Relaxed structures from a DFT study of gaseous OsS3; name: osmium trisulfide

They can include metastable forms and fragments. An ion may have rearranged or come apart. Learned potentials proposed many of the starting structures.

The neutral form of OsS3 (1 Os and 3 S atoms, singlet), relaxed in ωB97X-D3(BJ):
4
pbc="F F F"
Os 0 0 -0.001
S 0.464 -1.995 0.113
S -1.854 0.586 -0.656
S 1.389 1.408 0.543

The cation of OsS3 (1 Os and 3 S atoms, charge +1, doublet), relaxed in ωB97X-D3(BJ):
4
pbc="F F F"
Os -0.114 -0.026 0.369
S 0.513 -1.913 -0.111
S -1.784 0.573 -0.647
S 1.385 1.365 0.389

The anion of OsS3 (1 Os and 3 S atoms, charge -1, doublet), relaxed in ωB97X-D3(BJ):
4
pbc="F F F"
Os -0.042 0.013 -0.015
S 0.517 -2.01 0.154
S -1.924 0.603 -0.676
S 1.449 1.395 0.537
